Relaxed point defects in Sn3GeO8 (Immm)

Each is one defect in a periodic cell, named by the atoms that it adds and removes. Nearby atoms may have rearranged, and its site needn't be the most stable one. Unless it was free, the lattice is the bulk crystal's, which may come from another functional.

As in place of one Ge atom (AsGe7O64Sn24, charge -1), loosely relaxed in r2SCAN:
96
Lattice="6.2385 6.609 -6.627 6.2385 6.609 6.627 6.2385 -6.609 -6.627" pbc="T T T"
Sn 12.476 0.009 -13.243
Sn 9.358 -3.302 -9.94
Sn 10.901 -0.036 -9.94
O 12.476 1.218 -9.939
O 10.851 3.306 -8.624
O 14.102 3.306 -8.624
O 7.891 -0.002 -7.872
O 10.804 0.008 -7.871
O 9.372 -1.947 -6.67
O 6.237 -4.601 -6.618
Sn 7.807 -3.303 -6.639
O 6.237 -2.006 -6.613
Sn 6.237 -0.007 -6.616
Ge 9.356 0.001 -6.628
Sn 12.477 0.007 -6.64
O 9.34 1.95 -6.584
O 6.237 1.998 -6.615
O 12.475 2.008 -6.64
Sn 7.792 3.306 -6.62
Sn 10.905 3.306 -6.616
Sn 14.045 3.306 -6.616
O 6.237 4.613 -6.611
O 12.475 4.603 -6.638
O 9.34 4.662 -6.581
O 15.611 4.662 -6.581
O 7.909 -0.005 -5.383
O 10.82 0.005 -5.383
O 7.908 6.62 -5.383
O 10.821 6.611 -5.383
O 14.131 6.61 -5.383
O 17.043 6.62 -5.383
O 4.612 -3.305 -4.631
O 7.861 -3.306 -4.63
O 4.772 3.304 -4.561
O 7.701 3.305 -4.561
O 11.025 3.304 -4.555
O 13.925 3.305 -4.554
As 6.238 -3.305 -3.314
O 9.364 -1.285 -3.317
O 6.237 -1.216 -3.316
Sn 4.665 0.039 -3.314
Sn 7.809 0.039 -3.314
Sn 10.914 0 -3.313
O 9.371 1.317 -3.312
O 12.476 1.348 -3.313
O 6.237 1.398 -3.313
Ge 6.237 3.307 -3.313
Sn 9.355 3.307 -3.313
Ge 12.475 3.307 -3.314
O 6.237 5.216 -3.316
O 9.372 5.294 -3.316
O 12.476 5.266 -3.315
O 15.58 5.294 -3.316
Sn 7.812 6.572 -3.313
Sn 10.912 6.611 -3.314
Sn 14.04 6.613 -3.314
O 9.364 7.897 -3.312
O 15.588 7.897 -3.312
O 12.475 7.952 -3.312
O 4.772 3.308 -2.067
O 7.702 3.308 -2.067
O 11.026 3.307 -2.073
O 13.925 3.308 -2.073
O 11.047 9.916 -2.063
O 13.905 9.917 -2.063
O 1.654 0.001 -1.246
O 4.565 -0.008 -1.245
O 7.909 -0.009 -1.246
O 10.819 0.001 -1.245
O 7.908 6.617 -1.245
O 10.82 6.608 -1.245
Ge 3.117 0.001 0
Sn 6.238 -0.007 -0.014
Ge 9.356 0.001 0
O 9.34 1.95 -0.047
O 3.134 1.95 -0.047
O 6.237 1.998 -0.017
Sn 4.682 3.306 -0.007
Sn 7.792 3.306 -0.008
Sn 10.905 3.306 -0.012
O 6.237 4.612 -0.012
O 9.341 4.662 -0.044
Ge 9.356 6.61 -0.001
O 9.372 8.559 0.045
Sn 10.921 9.915 0.007
O 7.893 6.613 1.245
O 10.804 6.604 1.244
O 4.808 3.303 2.062
O 7.666 3.304 2.062
Sn 3.16 3.305 3.313
Ge 6.238 3.305 3.313
Sn 9.314 3.305 3.313
O 6.237 5.267 3.311
O 9.349 5.324 3.311
Sn 7.798 6.608 3.313
O 9.341 7.926 3.315

As in place of one Ge atom (AsGe20O168Sn63, charge +1), relaxed in r2SCAN:
252
Lattice="-6.2385 0 -13.2539 0 13.218 6.627 15.5963 -3.3045 -3.3135" pbc="T T T"
O 7.96 -0.002 -14.472
O 6.248 -1.989 -13.252
O 9.357 -1.909 -13.253
As 9.358 0 -13.255
O 9.358 1.908 -13.256
O 3.12 1.959 -13.252
O 6.249 1.987 -13.255
Ge -3.123 -0.001 -13.249
Sn -0.003 0.002 -13.249
Ge 3.113 0 -13.249
Sn 6.225 -0.001 -13.25
O -4.582 0.009 -12.002
O -1.672 0.009 -12.004
O 1.664 0.002 -12.006
O 4.576 0.001 -12.005
O 7.963 0.001 -12.034
O -4.842 3.303 -11.16
O -1.457 3.304 -11.188
O 1.455 3.303 -11.188
O 4.792 3.297 -11.189
O 7.701 3.296 -11.193
O 6.252 -1.337 -9.963
O 9.358 -1.303 -9.952
O 6.253 1.336 -9.963
O 9.358 1.302 -9.95
O 3.123 -1.303 -9.941
Sn -4.667 -0.003 -9.939
Sn -1.561 0.004 -9.94
Sn 1.566 0 -9.938
Sn 4.678 0 -9.934
Sn 7.808 -0.001 -9.908
Sn 10.908 -0.001 -9.913
O -3.13 1.317 -9.939
O 0 1.345 -9.941
O 3.124 1.303 -9.942
Sn -3.104 3.305 -9.942
Ge 0.006 3.305 -9.945
Sn 3.123 3.303 -9.945
Ge 6.243 3.306 -9.944
Sn 9.359 3.308 -9.937
O -3.128 5.293 -9.942
O -0.001 5.263 -9.943
O 3.123 5.303 -9.943
O 6.243 5.265 -9.944
O 9.358 5.306 -9.939
Sn -4.666 6.612 -9.942
Sn -1.56 6.608 -9.942
Sn 1.567 6.608 -9.941
Sn 4.677 6.609 -9.941
Sn 7.804 6.61 -9.94
O 3.123 7.914 -9.941
O 9.358 7.914 -9.942
O 6.242 7.954 -9.938
O -4.842 3.306 -8.723
O -1.456 3.305 -8.699
O 1.455 3.304 -8.702
O 4.792 3.298 -8.703
O 7.694 3.298 -8.699
O 11.025 3.297 -8.699
O -1.456 9.913 -8.696
O 1.453 9.915 -8.694
O 4.789 9.921 -8.692
O 7.699 9.922 -8.689
O -1.67 0.006 -7.875
O 1.667 0.001 -7.872
O 4.578 -0.001 -7.869
O 7.908 -0.001 -7.858
O 10.805 0 -7.861
O -4.58 6.6 -7.879
O -1.671 6.602 -7.876
O 1.666 6.608 -7.873
O 4.575 6.611 -7.872
O 7.908 6.621 -7.87
O 10.809 6.62 -7.869
O -3.132 1.968 -6.652
O -3.132 4.641 -6.651
Sn 14.031 -3.303 -6.63
O 9.359 -1.96 -6.623
O 12.476 -1.998 -6.627
Sn -0.001 0.002 -6.629
Ge 3.119 0.002 -6.626
Sn 6.237 0.001 -6.613
Ge 9.357 -0.001 -6.608
Sn 12.476 0 -6.628
O -0.002 2.003 -6.634
O 3.121 1.963 -6.63
O 6.241 1.999 -6.63
O 9.36 1.96 -6.624
O 12.477 1.998 -6.628
Sn -1.557 3.304 -6.631
Sn 1.557 3.306 -6.637
Sn 4.686 3.305 -6.632
Sn 7.795 3.303 -6.623
Sn 10.922 3.303 -6.624
O -0.003 4.607 -6.633
O 3.122 4.647 -6.631
O 6.243 4.609 -6.631
O 9.36 4.647 -6.629
Ge -3.12 6.611 -6.631
Sn -0.001 6.608 -6.631
Ge 3.119 6.609 -6.629
Sn 6.238 6.609 -6.626
Ge 9.358 6.608 -6.626
O -3.123 8.569 -6.629
O -0.005 8.609 -6.627
O 3.118 8.572 -6.627
O 6.234 8.613 -6.627
O 9.358 8.598 -6.627
Sn -4.684 9.914 -6.626
Sn -1.558 9.915 -6.627
Sn 1.551 9.913 -6.625
Sn 4.679 9.915 -6.627
Sn 7.786 9.909 -6.626
O -0.004 11.22 -6.624
O -3.123 11.259 -6.623
O 3.119 11.259 -6.624
O -1.671 0.008 -5.387
O 1.664 0.002 -5.384
O 4.569 0.001 -5.378
O 7.905 0.001 -5.372
O 10.818 0 -5.374
O -1.671 6.601 -5.387
O 1.665 6.608 -5.385
O 4.573 6.61 -5.382
O 7.908 6.62 -5.384
O 10.809 6.62 -5.384
O -1.459 3.304 -4.566
O 1.452 3.305 -4.569
O 4.79 3.305 -4.562
O 7.694 3.303 -4.556
O 11.029 3.296 -4.554
O -1.455 9.914 -4.557
O 1.453 9.913 -4.557
O 4.788 9.919 -4.561
O 7.699 9.921 -4.564
O 11.016 9.921 -4.564
O 6.236 -1.342 -3.309
O 9.36 -1.303 -3.308
O 12.49 -1.336 -3.289
Sn 1.563 0.003 -3.316
Sn 4.672 0.002 -3.308
Sn 7.8 0 -3.304
Sn 10.915 -0.001 -3.308
Sn 14.045 0 -3.342
O -0.002 1.346 -3.317
O 3.117 1.307 -3.31
O 6.237 1.343 -3.309
O 9.361 1.302 -3.306
O 12.489 1.336 -3.288
Ge 0.001 3.306 -3.332
Sn 3.122 3.305 -3.329
Ge 6.239 3.304 -3.313
Sn 9.359 3.302 -3.311
Ge 12.479 3.306 -3.31
O -0.001 5.265 -3.318
O 3.117 5.304 -3.313
O 6.239 5.266 -3.314
O 9.36 5.302 -3.315
O 12.479 5.265 -3.312
Sn -1.564 6.607 -3.317
Sn 1.564 6.609 -3.318
Sn 4.674 6.607 -3.312
Sn 7.803 6.606 -3.311
Sn 10.913 6.608 -3.313
O -3.12 7.913 -3.313
O 3.119 7.913 -3.311
O 9.358 7.912 -3.313
O -0.002 7.951 -3.311
O 6.24 7.952 -3.316
O 12.475 7.953 -3.314
Sn -3.117 9.914 -3.312
Ge 0 9.914 -3.313
Sn 3.119 9.914 -3.312
Ge 6.239 9.91 -3.317
Sn 9.357 9.909 -3.307
O -3.115 11.918 -3.313
O -0.001 11.878 -3.312
O -1.448 3.305 -2.08
O 1.45 3.305 -2.083
O 4.78 3.306 -2.071
O 7.692 3.305 -2.068
O 11.028 3.298 -2.065
O 13.938 3.297 -2.062
O -1.454 9.914 -2.068
O 1.453 9.915 -2.069
O 4.79 9.921 -2.072
O 7.691 9.921 -2.071
O 11.025 9.922 -2.071
O 1.665 0.008 -1.241
O 4.566 0.008 -1.237
O 7.903 0.001 -1.238
O 10.814 -0.001 -1.24
O -1.667 6.6 -1.242
O 1.666 6.601 -1.243
O 4.568 6.602 -1.241
O 7.905 6.608 -1.243
O 10.812 6.608 -1.244
O 14.145 6.599 -1.242
O -0.001 2.002 0.01
O 3.105 1.969 0.023
O 6.234 2.002 0.002
Sn 1.549 3.305 -0.031
Sn 4.68 3.306 -0.006
Sn 7.792 3.306 -0.001
Sn 10.919 3.301 0.001
Sn 14.024 3.307 -0.001
O -0.001 4.607 0.013
O 3.105 4.642 0.023
O 6.235 4.609 0.002
O 9.358 4.645 0
O 12.473 4.604 0
Sn 0 6.613 -0.005
Ge 3.117 6.613 0.002
Sn 6.238 6.609 0.002
Ge 9.358 6.608 0
Sn 12.476 6.608 -0.001
O -0.001 8.61 0.001
O 3.117 8.57 0.002
O 6.239 8.609 -0.002
O 9.359 8.572 -0.002
O 12.479 8.61 -0.001
Sn -1.555 9.915 0
Sn 1.554 9.917 -0.001
Sn 4.684 9.914 0
Sn 7.794 9.914 0.003
Sn 10.922 9.913 0.004
O -0.002 11.22 0.003
O 6.24 11.219 -0.001
O 3.119 11.257 0.002
Ge -3.121 13.216 -0.004
O 4.568 6.603 1.247
O 7.905 6.609 1.245
O 10.813 6.609 1.244
O 14.146 6.598 1.243
O 1.658 6.601 1.251
O 1.45 9.903 2.07
O 4.785 9.913 2.069
O 7.692 9.915 2.071
O 11.028 9.921 2.074
O 13.929 9.922 2.072
O 0 7.924 3.313
O 3.123 7.91 3.313
O 6.24 7.95 3.314
Ge 0.001 9.915 3.314
Sn 3.12 9.915 3.312
Ge 6.238 9.914 3.315
Sn 9.357 9.914 3.315
Ge 12.478 9.912 3.318
O -0.001 11.877 3.316
O 3.115 11.915 3.318
O 1.451 9.903 4.557
Sn -0.001 13.215 6.621
